Relaxed structures from a DFT study of a neutral Ge atom on Si's site in Cl-covered Si(001)-2×1

They can include metastable forms and reference structures, such as a clean host or a free molecule. Learned potentials proposed many of the starting structures, and made any amorphous part.

A slab (Cl16GeH32Si223), relaxed in r2SCAN+rVV10 with the first 64 atoms held:
272
Lattice="15.3748 0 0 0 15.3748 0 0 0 32.5" pbc="T T F"
H 1.133 1.922 6
H 2.711 1.922 6
H 4.977 1.922 6
H 6.554 1.922 6
H 8.82 1.922 6
H 10.398 1.922 6
H 12.664 1.922 6
H 14.242 1.922 6
H 1.133 5.766 6
H 2.711 5.766 6
H 4.977 5.766 6
H 6.554 5.766 6
H 8.82 5.766 6
H 10.398 5.766 6
H 12.664 5.766 6
H 14.242 5.766 6
H 1.133 9.609 6
H 2.711 9.609 6
H 4.977 9.609 6
H 6.554 9.609 6
H 8.82 9.609 6
H 10.398 9.609 6
H 12.664 9.609 6
H 14.242 9.609 6
H 1.133 13.453 6
H 2.711 13.453 6
H 4.977 13.453 6
H 6.554 13.453 6
H 8.82 13.453 6
H 10.398 13.453 6
H 12.664 13.453 6
H 14.242 13.453 6
Si 0 1.922 6.968
Si 3.844 1.922 6.968
Si 7.687 1.922 6.968
Si 11.531 1.922 6.968
Si 0 5.766 6.968
Si 3.844 5.766 6.968
Si 7.687 5.766 6.968
Si 11.531 5.766 6.968
Si 0 9.609 6.968
Si 3.844 9.609 6.968
Si 7.687 9.609 6.968
Si 11.531 9.609 6.968
Si 0 13.453 6.968
Si 3.844 13.453 6.968
Si 7.687 13.453 6.968
Si 11.531 13.453 6.968
Si 0 0 8.327
Si 3.844 0 8.327
Si 7.687 0 8.327
Si 11.531 0 8.327
Si 0 3.844 8.327
Si 3.844 3.844 8.327
Si 7.687 3.844 8.327
Si 11.531 3.844 8.327
Si 0 7.687 8.327
Si 3.844 7.687 8.327
Si 7.687 7.687 8.327
Si 11.531 7.687 8.327
Si 0 11.531 8.327
Si 3.844 11.531 8.327
Si 7.687 11.531 8.327
Si 11.531 11.531 8.327
Si 1.922 0 9.681
Si 5.766 0 9.687
Si 9.609 0 9.681
Si 13.453 0 9.687
Si 1.922 3.844 9.681
Si 5.766 3.844 9.687
Si 9.609 3.844 9.681
Si 13.453 3.844 9.687
Si 1.922 7.687 9.681
Si 5.766 7.687 9.687
Si 9.609 7.687 9.681
Si 13.453 7.687 9.687
Si 1.922 11.531 9.681
Si 5.765 11.531 9.687
Si 9.609 11.531 9.681
Si 13.453 11.531 9.687
Si 1.922 1.922 11.037
Si 5.765 1.922 11.048
Si 9.609 1.922 11.037
Si 13.453 1.922 11.048
Si 1.922 5.766 11.037
Si 5.766 5.766 11.048
Si 9.609 5.766 11.037
Si 13.453 5.766 11.048
Si 1.922 9.609 11.037
Si 5.765 9.609 11.048
Si 9.609 9.609 11.037
Si 13.453 9.609 11.048
Si 1.922 13.453 11.036
Si 5.765 13.453 11.048
Si 9.609 13.453 11.037
Si 13.453 13.453 11.048
Si 0.007 1.922 12.402
Si 3.837 1.923 12.402
Si 7.694 1.922 12.402
Si 11.525 1.922 12.401
Si 0.007 5.765 12.401
Si 3.837 5.766 12.401
Si 7.694 5.765 12.401
Si 11.525 5.766 12.401
Si 0.007 9.609 12.402
Si 3.837 9.609 12.402
Si 7.694 9.609 12.401
Si 11.525 9.61 12.401
Si 0.007 13.453 12.4
Si 3.836 13.453 12.4
Si 7.694 13.453 12.401
Si 11.525 13.453 12.401
Si 0.011 -0.001 13.76
Si 3.833 0 13.76
Si 7.697 -0.001 13.76
Si 11.521 0 13.76
Si 0.01 3.844 13.761
Si 3.834 3.845 13.761
Si 7.697 3.844 13.761
Si 11.521 3.844 13.761
Si 0.01 7.687 13.761
Si 3.834 7.687 13.761
Si 7.697 7.687 13.761
Si 11.521 7.688 13.761
Si 0.011 11.531 13.76
Si 3.833 11.532 13.76
Si 7.697 11.531 13.76
Si 11.521 11.532 13.76
Si 1.922 0 15.141
Si 5.764 -0.001 15.097
Si 9.609 0 15.14
Si 13.454 -0.001 15.097
Si 1.922 3.844 15.141
Si 5.766 3.844 15.099
Si 9.609 3.844 15.14
Si 13.453 3.844 15.099
Si 1.922 7.687 15.141
Si 5.765 7.687 15.099
Si 9.609 7.688 15.14
Si 13.453 7.687 15.099
Si 1.922 11.531 15.141
Si 5.764 11.532 15.097
Si 9.609 11.531 15.14
Si 13.454 11.532 15.097
Si 5.763 1.92 16.447
Si 13.455 1.92 16.447
Si 5.764 9.611 16.447
Si 13.455 9.611 16.447
Si 5.765 13.453 16.449
Si 13.453 13.453 16.449
Si 1.922 1.923 16.509
Si 9.609 1.921 16.508
Si 1.922 5.766 16.51
Si 5.766 5.766 16.451
Si 9.609 5.766 16.508
Si 13.453 5.766 16.451
Si 1.922 9.609 16.509
Si 9.609 9.61 16.508
Si 1.922 13.453 16.509
Si 9.609 13.453 16.508
Si 3.875 1.922 17.839
Si 7.654 1.919 17.834
Si 11.565 1.919 17.834
Si 15.343 1.922 17.839
Si 3.875 5.765 17.839
Si 7.658 5.766 17.839
Si 11.561 5.765 17.839
Si 15.343 5.766 17.839
Si 3.875 9.609 17.839
Si 7.654 9.612 17.834
Si 11.565 9.612 17.834
Si 15.343 9.609 17.839
Si 3.875 13.453 17.839
Si 7.656 13.453 17.837
Si 11.562 13.453 17.837
Si 15.344 13.453 17.838
Si 3.889 0 19.198
Si 7.642 0 19.197
Si 11.577 0 19.197
Si 15.33 0 19.198
Si 3.89 3.844 19.199
Si 7.639 3.84 19.193
Si 11.58 3.839 19.193
Si 15.328 3.844 19.199
Si 3.89 7.687 19.199
Si 7.639 7.692 19.193
Si 11.58 7.692 19.193
Si 15.328 7.687 19.199
Si 3.889 11.531 19.198
Si 7.642 11.532 19.197
Si 11.577 11.531 19.197
Si 15.33 11.531 19.198
Si 9.609 3.815 20.445
Si 9.609 7.716 20.445
Si 1.922 0 20.463
Si 1.922 3.843 20.463
Si 1.922 7.688 20.463
Si 1.922 11.531 20.463
Si 9.609 11.535 20.462
Si 9.609 15.371 20.462
Si 5.766 0 20.647
Si 13.453 0 20.647
Si 5.767 3.844 20.65
Si 5.766 11.531 20.647
Si 13.453 11.531 20.647
Si 13.451 3.844 20.65
Si 5.767 7.687 20.65
Si 13.451 7.687 20.65
Si 1.922 1.922 21.791
Si 9.609 1.913 21.792
Si 1.922 5.766 21.789
Ge 9.609 5.766 21.791
Si 1.922 9.609 21.791
Si 9.609 9.618 21.792
Si 1.922 13.453 21.79
Si 9.609 13.453 21.789
Si 5.767 1.922 22.041
Si 13.452 1.921 22.041
Si 5.764 5.766 22.046
Si 13.455 5.766 22.046
Si 5.767 9.61 22.041
Si 13.452 9.61 22.041
Si 5.766 13.453 22.039
Si 13.453 13.453 22.039
Si 0.097 1.922 23.281
Si 3.747 1.922 23.28
Si 7.785 1.923 23.283
Si 11.434 1.923 23.283
Si 0.101 5.766 23.28
Si 3.743 5.766 23.279
Si 7.761 5.766 23.316
Si 11.458 5.766 23.316
Si 0.097 9.609 23.28
Si 3.747 9.609 23.28
Si 7.785 9.609 23.283
Si 11.434 9.608 23.283
Si 0.097 13.453 23.28
Si 3.747 13.453 23.28
Si 7.784 13.453 23.279
Si 11.434 13.453 23.278
Si 0.714 0 24.494
Si 3.131 0 24.494
Si 8.401 -0.001 24.494
Si 10.818 -0.001 24.494
Si 0.715 3.843 24.495
Si 3.131 3.843 24.495
Si 8.4 3.841 24.509
Si 10.819 3.841 24.508
Si 0.714 7.688 24.495
Si 3.13 7.688 24.495
Si 8.4 7.691 24.509
Si 10.82 7.69 24.509
Si 0.714 11.531 24.494
Si 3.13 11.531 24.494
Si 8.402 11.532 24.494
Si 10.818 11.532 24.495
Cl 0.007 0 26.428
Cl 3.837 0 26.428
Cl 0.006 3.844 26.427
Cl 3.84 3.845 26.427
Cl 7.702 3.818 26.446
Cl 11.518 3.818 26.445
Cl 0.004 7.686 26.427
Cl 3.841 7.687 26.427
Cl 7.703 7.713 26.446
Cl 11.518 7.713 26.446
Cl 0.007 11.531 26.428
Cl 3.837 11.531 26.428
Cl 7.694 11.536 26.428
Cl 11.526 11.536 26.427
Cl 7.694 15.369 26.428
Cl 11.526 15.37 26.427

A slab (Cl16GeH32Si223), relaxed in r2SCAN+rVV10 with the first 64 atoms held:
272
Lattice="15.3748 0 0 0 15.3748 0 0 0 32.5" pbc="T T F"
H 1.133 1.922 6
H 2.711 1.922 6
H 4.977 1.922 6
H 6.554 1.922 6
H 8.82 1.922 6
H 10.398 1.922 6
H 12.664 1.922 6
H 14.242 1.922 6
H 1.133 5.766 6
H 2.711 5.766 6
H 4.977 5.766 6
H 6.554 5.766 6
H 8.82 5.766 6
H 10.398 5.766 6
H 12.664 5.766 6
H 14.242 5.766 6
H 1.133 9.609 6
H 2.711 9.609 6
H 4.977 9.609 6
H 6.554 9.609 6
H 8.82 9.609 6
H 10.398 9.609 6
H 12.664 9.609 6
H 14.242 9.609 6
H 1.133 13.453 6
H 2.711 13.453 6
H 4.977 13.453 6
H 6.554 13.453 6
H 8.82 13.453 6
H 10.398 13.453 6
H 12.664 13.453 6
H 14.242 13.453 6
Si 0 1.922 6.968
Si 3.844 1.922 6.968
Si 7.687 1.922 6.968
Si 11.531 1.922 6.968
Si 0 5.766 6.968
Si 3.844 5.766 6.968
Si 7.687 5.766 6.968
Si 11.531 5.766 6.968
Si 0 9.609 6.968
Si 3.844 9.609 6.968
Si 7.687 9.609 6.968
Si 11.531 9.609 6.968
Si 0 13.453 6.968
Si 3.844 13.453 6.968
Si 7.687 13.453 6.968
Si 11.531 13.453 6.968
Si 0 0 8.327
Si 3.844 0 8.327
Si 7.687 0 8.327
Si 11.531 0 8.327
Si 0 3.844 8.327
Si 3.844 3.844 8.327
Si 7.687 3.844 8.327
Si 11.531 3.844 8.327
Si 0 7.687 8.327
Si 3.844 7.687 8.327
Si 7.687 7.687 8.327
Si 11.531 7.687 8.327
Si 0 11.531 8.327
Si 3.844 11.531 8.327
Si 7.687 11.531 8.327
Si 11.531 11.531 8.327
Si 1.922 0 9.681
Si 5.766 0 9.687
Si 9.609 0 9.681
Si 13.453 0 9.686
Si 1.922 3.844 9.681
Si 5.766 3.844 9.687
Si 9.609 3.844 9.682
Si 13.453 3.844 9.687
Si 1.922 7.687 9.682
Si 5.766 7.687 9.687
Si 9.609 7.687 9.681
Si 13.453 7.687 9.687
Si 1.922 11.531 9.682
Si 5.766 11.531 9.687
Si 9.609 11.531 9.682
Si 13.453 11.531 9.687
Si 1.922 1.922 11.037
Si 5.766 1.922 11.048
Si 9.609 1.922 11.037
Si 13.453 1.921 11.047
Si 1.922 5.765 11.037
Si 5.766 5.766 11.048
Si 9.609 5.766 11.037
Si 13.453 5.765 11.048
Si 1.922 9.609 11.037
Si 5.766 9.609 11.048
Si 9.609 9.609 11.037
Si 13.453 9.609 11.048
Si 1.922 13.453 11.037
Si 5.766 13.453 11.048
Si 9.609 13.453 11.038
Si 13.453 13.454 11.047
Si 0.006 1.921 12.401
Si 3.838 1.922 12.402
Si 7.694 1.921 12.402
Si 11.525 1.921 12.401
Si 0.006 5.765 12.401
Si 3.837 5.766 12.402
Si 7.694 5.765 12.402
Si 11.525 5.766 12.401
Si 0.006 9.609 12.401
Si 3.837 9.61 12.402
Si 7.694 9.609 12.402
Si 11.525 9.61 12.401
Si 0.006 13.454 12.401
Si 3.838 13.454 12.402
Si 7.694 13.453 12.402
Si 11.525 13.454 12.401
Si 0.01 0 13.761
Si 3.834 0.001 13.761
Si 7.697 0 13.761
Si 11.521 0 13.761
Si 0.009 3.842 13.759
Si 3.834 3.844 13.761
Si 7.697 3.843 13.761
Si 11.523 3.843 13.759
Si 0.01 7.687 13.76
Si 3.834 7.688 13.761
Si 7.697 7.687 13.761
Si 11.522 7.688 13.76
Si 0.009 11.532 13.759
Si 3.834 11.532 13.761
Si 7.697 11.531 13.761
Si 11.522 11.533 13.759
Si 1.922 0 15.141
Si 5.765 0 15.1
Si 9.609 0 15.141
Si 13.453 0 15.1
Si 1.92 3.842 15.138
Si 5.766 3.844 15.1
Si 9.611 3.842 15.138
Si 13.453 3.843 15.099
Si 1.922 7.687 15.14
Si 5.766 7.688 15.099
Si 9.61 7.687 15.14
Si 13.453 7.687 15.1
Si 1.92 11.533 15.138
Si 5.766 11.531 15.1
Si 9.611 11.533 15.138
Si 13.453 11.531 15.099
Si 5.766 5.766 16.45
Si 1.922 1.922 16.509
Si 5.766 1.922 16.451
Si 9.609 1.922 16.509
Si 13.453 1.922 16.45
Si 1.919 5.763 16.504
Si 9.612 5.763 16.504
Si 13.453 5.765 16.45
Si 1.919 9.612 16.504
Si 5.766 9.609 16.45
Si 9.612 9.612 16.504
Si 13.453 9.61 16.45
Si 1.922 13.453 16.509
Si 5.765 13.453 16.451
Si 9.609 13.453 16.509
Si 13.453 13.453 16.45
Si 3.875 1.922 17.84
Si 7.656 1.922 17.84
Si 11.562 1.922 17.839
Si 15.344 1.922 17.838
Si 3.87 5.761 17.833
Si 7.661 5.762 17.833
Si 11.562 5.765 17.839
Si 15.344 5.766 17.838
Si 3.87 9.613 17.833
Si 7.661 9.614 17.833
Si 11.562 9.609 17.838
Si 15.344 9.61 17.838
Si 3.875 13.453 17.84
Si 7.656 13.453 17.84
Si 11.562 13.453 17.839
Si 15.344 13.453 17.838
Si 3.889 0 19.2
Si 7.642 0 19.2
Si 11.575 0 19.198
Si 15.331 0 19.197
Si 3.889 3.844 19.2
Si 7.643 3.844 19.2
Si 11.576 3.844 19.198
Si 15.33 3.844 19.198
Si 3.863 7.687 19.179
Si 7.668 7.688 19.179
Si 11.579 7.687 19.199
Si 15.327 7.687 19.198
Si 3.889 11.531 19.2
Si 7.643 11.531 19.2
Si 11.576 11.531 19.198
Si 15.33 11.531 19.198
Si 1.922 0 20.465
Si 9.609 0 20.465
Si 1.921 3.843 20.465
Si 9.61 3.843 20.465
Si 1.915 7.687 20.466
Si 9.616 7.687 20.466
Si 1.921 11.532 20.465
Si 9.61 11.531 20.465
Si 5.766 0 20.65
Si 13.453 0 20.645
Si 13.453 3.844 20.647
Si 13.453 7.687 20.647
Si 13.453 11.531 20.647
Si 5.766 3.837 20.65
Ge 5.766 7.688 20.652
Si 5.766 11.538 20.65
Si 1.922 1.922 21.793
Si 9.61 1.922 21.792
Si 1.924 5.764 21.793
Si 9.608 5.764 21.793
Si 1.924 9.61 21.793
Si 9.608 9.61 21.793
Si 1.922 13.453 21.793
Si 9.61 13.453 21.792
Si 5.766 1.919 22.043
Si 13.453 1.921 22.038
Si 13.453 5.766 22.04
Si 13.453 9.609 22.04
Si 5.766 13.456 22.043
Si 13.453 13.454 22.038
Si 5.766 5.737 22.065
Si 5.766 9.638 22.065
Si 0.095 1.921 23.28
Si 3.746 1.922 23.284
Si 7.786 1.922 23.284
Si 11.437 1.921 23.28
Si 0.097 5.765 23.282
Si 3.743 5.76 23.291
Si 7.788 5.76 23.291
Si 11.435 5.765 23.282
Si 0.097 9.61 23.282
Si 3.743 9.615 23.291
Si 7.788 9.615 23.291
Si 11.435 9.61 23.282
Si 0.095 13.454 23.28
Si 3.746 13.453 23.284
Si 7.786 13.453 23.284
Si 11.437 13.454 23.28
Si 0.712 0 24.495
Si 3.128 0 24.496
Si 8.403 0 24.496
Si 10.82 0 24.495
Si 0.708 3.842 24.497
Si 3.123 3.84 24.504
Si 8.409 3.84 24.503
Si 10.824 3.841 24.497
Si 0.714 7.687 24.496
Si 3.131 7.687 24.499
Si 8.401 7.688 24.499
Si 10.818 7.687 24.496
Si 0.708 11.533 24.498
Si 3.123 11.535 24.503
Si 8.409 11.536 24.504
Si 10.824 11.533 24.498
Cl 0.005 0 26.429
Cl 3.835 0 26.43
Cl 7.697 0 26.43
Cl 11.528 0 26.428
Cl 3.83 3.838 26.437
Cl 7.702 3.837 26.437
Cl 11.536 3.842 26.429
Cl 15.372 3.842 26.429
Cl 0.006 7.687 26.429
Cl 3.836 7.688 26.433
Cl 7.698 7.687 26.434
Cl 11.526 7.687 26.429
Cl 3.829 11.538 26.437
Cl 7.703 11.537 26.437
Cl 11.537 11.532 26.429
Cl 15.371 11.533 26.429

A slab (Cl16GeH32Si223), relaxed in r2SCAN+rVV10 with the first 64 atoms held:
272
Lattice="15.3748 0 0 0 15.3748 0 0 0 32.5" pbc="T T F"
H 1.133 1.922 6
H 2.711 1.922 6
H 4.977 1.922 6
H 6.554 1.922 6
H 8.82 1.922 6
H 10.398 1.922 6
H 12.664 1.922 6
H 14.242 1.922 6
H 1.133 5.766 6
H 2.711 5.766 6
H 4.977 5.766 6
H 6.554 5.766 6
H 8.82 5.766 6
H 10.398 5.766 6
H 12.664 5.766 6
H 14.242 5.766 6
H 1.133 9.609 6
H 2.711 9.609 6
H 4.977 9.609 6
H 6.554 9.609 6
H 8.82 9.609 6
H 10.398 9.609 6
H 12.664 9.609 6
H 14.242 9.609 6
H 1.133 13.453 6
H 2.711 13.453 6
H 4.977 13.453 6
H 6.554 13.453 6
H 8.82 13.453 6
H 10.398 13.453 6
H 12.664 13.453 6
H 14.242 13.453 6
Si 0 1.922 6.968
Si 3.844 1.922 6.968
Si 7.687 1.922 6.968
Si 11.531 1.922 6.968
Si 0 5.766 6.968
Si 3.844 5.766 6.968
Si 7.687 5.766 6.968
Si 11.531 5.766 6.968
Si 0 9.609 6.968
Si 3.844 9.609 6.968
Si 7.687 9.609 6.968
Si 11.531 9.609 6.968
Si 0 13.453 6.968
Si 3.844 13.453 6.968
Si 7.687 13.453 6.968
Si 11.531 13.453 6.968
Si 0 0 8.327
Si 3.844 0 8.327
Si 7.687 0 8.327
Si 11.531 0 8.327
Si 0 3.844 8.327
Si 3.844 3.844 8.327
Si 7.687 3.844 8.327
Si 11.531 3.844 8.327
Si 0 7.687 8.327
Si 3.844 7.687 8.327
Si 7.687 7.687 8.327
Si 11.531 7.687 8.327
Si 0 11.531 8.327
Si 3.844 11.531 8.327
Si 7.687 11.531 8.327
Si 11.531 11.531 8.327
Si 1.922 0 9.68
Si 5.766 0 9.687
Si 9.609 0 9.681
Si 13.453 0 9.687
Si 1.922 3.844 9.681
Si 5.766 3.844 9.687
Si 9.609 3.844 9.681
Si 13.453 3.844 9.687
Si 1.922 7.687 9.681
Si 5.766 7.687 9.687
Si 9.609 7.687 9.681
Si 13.453 7.687 9.687
Si 1.922 11.531 9.681
Si 5.766 11.531 9.687
Si 9.609 11.531 9.681
Si 13.453 11.531 9.687
Si 1.922 1.921 11.036
Si 5.766 1.922 11.048
Si 9.609 1.922 11.037
Si 13.453 1.922 11.048
Si 1.922 5.766 11.037
Si 5.766 5.766 11.048
Si 9.609 5.766 11.037
Si 13.453 5.765 11.048
Si 1.922 9.609 11.037
Si 5.766 9.609 11.048
Si 9.609 9.609 11.037
Si 13.453 9.609 11.048
Si 1.922 13.454 11.036
Si 5.766 13.453 11.048
Si 9.609 13.453 11.037
Si 13.453 13.453 11.048
Si 0.007 1.921 12.401
Si 3.837 1.921 12.4
Si 7.694 1.921 12.402
Si 11.524 1.922 12.402
Si 0.007 5.765 12.401
Si 3.837 5.766 12.401
Si 7.694 5.765 12.402
Si 11.525 5.766 12.402
Si 0.007 9.609 12.401
Si 3.837 9.61 12.401
Si 7.694 9.609 12.402
Si 11.525 9.61 12.402
Si 0.007 13.453 12.401
Si 3.837 13.454 12.401
Si 7.694 13.453 12.402
Si 11.524 13.453 12.402
Si 0.01 0 13.761
Si 3.834 0.001 13.761
Si 7.697 0 13.761
Si 11.521 0 13.761
Si 0.011 3.842 13.759
Si 3.833 3.843 13.759
Si 7.698 3.843 13.761
Si 11.521 3.844 13.761
Si 0.01 7.687 13.76
Si 3.833 7.688 13.76
Si 7.697 7.687 13.761
Si 11.521 7.688 13.761
Si 0.011 11.532 13.759
Si 3.832 11.533 13.759
Si 7.697 11.531 13.761
Si 11.521 11.532 13.761
Si 1.922 0 15.141
Si 5.766 0 15.1
Si 9.609 0 15.141
Si 13.453 0 15.1
Si 1.922 3.843 15.141
Si 5.764 3.842 15.096
Si 9.609 3.844 15.142
Si 13.455 3.842 15.096
Si 1.922 7.687 15.141
Si 5.765 7.688 15.099
Si 9.609 7.687 15.14
Si 13.454 7.687 15.099
Si 1.922 11.532 15.141
Si 5.764 11.533 15.096
Si 9.609 11.531 15.142
Si 13.455 11.533 15.096
Si 5.763 5.763 16.446
Si 13.456 5.763 16.446
Si 5.763 9.612 16.446
Si 13.456 9.612 16.446
Si 1.922 1.922 16.509
Si 5.765 1.922 16.45
Si 9.609 1.922 16.509
Si 13.453 1.922 16.45
Si 1.922 5.765 16.509
Si 9.609 5.767 16.509
Si 1.922 9.61 16.509
Si 9.609 9.608 16.509
Si 1.922 13.453 16.509
Si 5.765 13.453 16.45
Si 9.609 13.453 16.509
Si 13.453 13.453 16.45
Si 3.875 1.922 17.839
Si 7.656 1.923 17.839
Si 11.562 1.922 17.839
Si 15.344 1.922 17.839
Si 3.875 5.765 17.838
Si 7.652 5.762 17.834
Si 11.567 5.762 17.834
Si 15.344 5.765 17.838
Si 3.875 9.61 17.838
Si 7.652 9.613 17.834
Si 11.567 9.612 17.834
Si 15.344 9.61 17.838
Si 3.875 13.453 17.839
Si 7.656 13.453 17.839
Si 11.562 13.453 17.839
Si 15.344 13.453 17.839
Si 3.889 0 19.199
Si 7.642 0 19.199
Si 11.576 0 19.199
Si 15.329 0 19.199
Si 3.889 3.844 19.198
Si 7.642 3.844 19.199
Si 11.577 3.844 19.199
Si 15.33 3.844 19.198
Si 3.886 7.687 19.198
Si 7.614 7.688 19.181
Si 11.605 7.687 19.181
Si 15.332 7.687 19.198
Si 3.889 11.531 19.198
Si 7.642 11.531 19.199
Si 11.576 11.531 19.199
Si 15.33 11.531 19.198
Si 1.922 0 20.464
Si 9.609 0 20.465
Si 1.922 3.844 20.463
Si 9.609 3.837 20.465
Si 1.922 7.687 20.463
Ge 9.609 7.687 20.463
Si 1.922 11.531 20.463
Si 9.609 11.538 20.465
Si 5.766 0 20.648
Si 13.453 0 20.648
Si 5.765 3.843 20.648
Si 13.454 3.843 20.648
Si 5.759 7.687 20.649
Si 13.46 7.687 20.649
Si 5.765 11.532 20.648
Si 13.453 11.532 20.648
Si 1.922 1.922 21.791
Si 9.609 1.918 21.793
Si 9.609 5.738 21.814
Si 1.922 5.766 21.79
Si 1.922 9.609 21.79
Si 9.609 9.637 21.814
Si 1.922 13.453 21.791
Si 9.609 13.456 21.793
Si 5.766 1.922 22.041
Si 13.453 1.922 22.041
Si 5.766 5.764 22.042
Si 13.453 5.764 22.042
Si 5.766 9.611 22.042
Si 13.453 9.611 22.042
Si 5.766 13.453 22.041
Si 13.452 13.453 22.041
Si 0.097 1.922 23.281
Si 3.747 1.922 23.281
Si 7.785 1.922 23.283
Si 11.434 1.922 23.283
Si 0.097 5.765 23.281
Si 3.747 5.765 23.28
Si 7.78 5.76 23.292
Si 11.439 5.76 23.292
Si 0.097 9.609 23.28
Si 3.747 9.61 23.28
Si 7.78 9.615 23.292
Si 11.439 9.615 23.292
Si 0.097 13.453 23.281
Si 3.747 13.453 23.281
Si 7.785 13.453 23.283
Si 11.434 13.453 23.283
Si 0.714 0 24.495
Si 3.131 0 24.495
Si 8.401 0 24.497
Si 10.818 0 24.497
Si 0.714 3.844 24.495
Si 3.131 3.844 24.495
Si 8.4 3.84 24.507
Si 10.819 3.84 24.506
Si 0.714 7.687 24.494
Si 3.131 7.687 24.495
Si 8.401 7.688 24.497
Si 10.818 7.688 24.497
Si 0.714 11.531 24.495
Si 3.13 11.531 24.495
Si 8.4 11.535 24.507
Si 10.819 11.535 24.507
Cl 0.007 0 26.429
Cl 3.838 0 26.428
Cl 7.695 0 26.43
Cl 11.525 0 26.43
Cl 0.007 3.844 26.428
Cl 3.839 3.844 26.428
Cl 7.696 3.828 26.441
Cl 11.523 3.828 26.441
Cl 0.006 7.687 26.427
Cl 3.839 7.688 26.427
Cl 7.7 7.687 26.433
Cl 11.521 7.687 26.432
Cl 0.007 11.531 26.428
Cl 3.838 11.531 26.428
Cl 7.696 11.546 26.441
Cl 11.524 11.546 26.441
